Relaxed structures from a DFT study of gaseous CFBr3; name: tribromofluoromethane

They can include metastable forms and fragments. An ion may have rearranged or come apart. Learned potentials proposed many of the starting structures.

The neutral form of CFBr3 (3 Br, 1 C and 1 F atoms, singlet), relaxed in ωB97X-D3(BJ):
5
pbc="F F F"
C 0.073 -0.053 -0.04
F 1.061 -0.775 -0.59
Br 0.642 1.779 0.065
Br -0.288 -0.745 1.715
Br -1.488 -0.206 -1.15

The cation of CFBr3 (3 Br, 1 C and 1 F atoms, charge +1, doublet), relaxed in ωB97X-D3(BJ):
5
pbc="F F F"
C 0.139 -0.17 0.035
F 1.09 -0.817 -0.584
Br 0.422 1.764 -0.075
Br -0.226 -0.819 1.746
Br -1.425 0.042 -1.122

The anion of CFBr3 (3 Br, 1 C and 1 F atoms, charge -1, doublet), relaxed in ωB97X-D3(BJ):
5
pbc="F F F"
C 0.016 -0.152 -0.023
F 1.026 -0.832 -0.581
Br 0.811 2.296 -0.064
Br -0.267 -0.866 1.78
Br -1.586 -0.447 -1.111
